Relaxed structures: P-1 Te3SeO8(001) on Fd-3m Ge(110)

3 cells of Te3SeO8(001) on 4 of Ge(110), with [010] along [1-1-2]; the film is strained by +1.1% and −4.2% in the plane and +0.3% along its normal. The learned potential PET-MAD placed the film on the substrate, for up to three pairs of terminations. DFT then relaxed up to 6 Å on each side of the interface, with the rest of the substrate held and the rest of the film rigid, and the same atoms of each slab alone.

The strained slab of P-1 Te3SeO8(001) alone (96 O, 12 Se and 36 Te atoms), relaxed in r2SCAN+rVV10:
144
Lattice="4.0008 5.658 0 -12.0024 5.658 0 0 0 34.56" pbc="T T F"
O -0.776 3.369 6.826
O -10.109 5.257 6.823
O -3.445 7.14 6.824
Se -0.992 1.689 7.045
Se -3.662 5.46 7.045
Se -6.327 9.236 7.044
O -2.595 1.574 7.63
O -5.265 5.344 7.628
O -7.929 9.118 7.629
O 1.522 4.212 8.238
Te -0.237 4.944 8.204
O -7.813 6.098 8.235
Te -9.571 6.831 8.203
O -1.145 7.985 8.238
Te -2.905 8.715 8.202
O -0.081 1.383 8.445
O -2.749 5.154 8.443
O -5.417 8.929 8.444
Te -3.55 2.415 9.461
Te -6.218 6.186 9.46
Te -8.884 9.96 9.461
O -0.874 3.845 9.654
O -6.543 4.331 9.748
O -10.208 5.731 9.653
O -3.542 7.617 9.652
O 0.124 6.218 9.75
O -9.212 8.106 9.75
O -1.954 1.823 10.911
Te -0.155 2.472 10.87
O -4.624 5.594 10.909
Te -2.825 6.244 10.869
O -7.288 9.367 10.911
Te -5.489 10.016 10.87
O -4.748 2.557 11.068
O 1.92 4.442 11.069
O -7.414 6.329 11.068
O -0.326 3.711 12.304
O -9.661 5.597 12.304
O -2.993 7.483 12.304
O -0.427 0.631 12.434
O -3.094 4.403 12.434
O -5.761 8.175 12.434
Te -4.929 3.827 12.492
Te 1.739 5.713 12.492
Te -7.597 7.599 12.492
O -7.905 3.828 13.595
O -1.237 5.714 13.595
O -10.572 7.6 13.595
O -4.15 2.412 13.669
O 2.518 4.298 13.669
O -6.817 6.184 13.669
Te -1.528 3.864 13.892
Te -10.863 5.75 13.892
Te -4.195 7.636 13.892
O -2.232 1.071 14.822
O -4.899 4.843 14.822
O -7.567 8.615 14.822
Te 1.872 3.214 15.111
O 0.1 3.975 15.095
Te -7.463 5.1 15.111
O -9.236 5.861 15.095
Te -0.795 6.986 15.111
O -2.568 7.747 15.095
O 0.207 0.961 15.756
O -2.46 4.733 15.756
O -5.127 8.505 15.756
Se -1.41 0.834 16.302
Se -4.078 4.606 16.302
Se -6.745 8.378 16.302
O -4.305 2.919 16.528
O 2.363 4.805 16.528
O -6.972 6.691 16.528
O -7.185 4.176 18.037
O -0.517 6.062 18.037
O -9.852 7.948 18.037
Se -0.74 4.373 18.261
Se -10.075 6.259 18.261
Se -3.407 8.145 18.261
O 0.307 0.474 18.803
O -2.36 4.246 18.803
O -5.027 8.018 18.803
O -2.252 1.227 19.472
Te -4.021 1.992 19.455
Te 2.647 3.878 19.455
O -4.919 4.999 19.472
Te -6.689 5.764 19.455
O -7.586 8.771 19.472
O 0.075 4.136 19.743
O -9.26 6.022 19.743
O -2.592 7.908 19.743
Te -0.62 1.343 20.671
Te -3.287 5.115 20.671
Te -5.954 8.887 20.671
O -7.341 4.686 20.899
O -0.673 6.572 20.899
O -10.008 8.458 20.899
O -3.577 3.265 20.971
O 3.091 5.151 20.971
O -6.244 7.037 20.971
Te -6.559 3.266 22.074
O -1.728 4.584 22.135
Te 0.109 5.152 22.074
O -11.063 6.47 22.135
Te -9.226 7.038 22.074
O -4.395 8.356 22.135
O -1.817 1.498 22.262
O -4.484 5.27 22.262
O -7.151 9.042 22.262
O -6.735 4.554 23.492
O -0.067 6.44 23.492
O -9.402 8.326 23.492
Te -2.012 2.743 23.702
O -0.208 3.409 23.675
O -9.544 5.295 23.675
Te -4.679 6.515 23.702
O -2.876 7.181 23.675
Te -7.346 10.287 23.702
O -4.936 2.771 24.816
O 1.732 4.657 24.816
O -7.603 6.543 24.816
O -1.27 1.377 24.927
O -3.938 5.149 24.927
O -6.605 8.921 24.927
Te 1.394 2.796 25.104
Te -7.942 4.682 25.104
Te -1.274 6.568 25.104
O -2.053 3.836 26.115
O -11.388 5.722 26.115
O -4.72 7.608 26.115
Te -4.576 4.043 26.378
O -6.346 4.763 26.352
Te 2.092 5.929 26.378
O 0.322 6.649 26.352
Te -7.244 7.815 26.378
O -9.013 8.535 26.352
O 0.458 3.623 26.953
O -8.877 5.509 26.953
O -2.209 7.395 26.953
Se -1.153 3.533 27.52
Se -10.488 5.419 27.52
Se -3.82 7.305 27.52
O -1.383 1.857 27.764
O -4.05 5.629 27.764
O -6.717 9.401 27.764
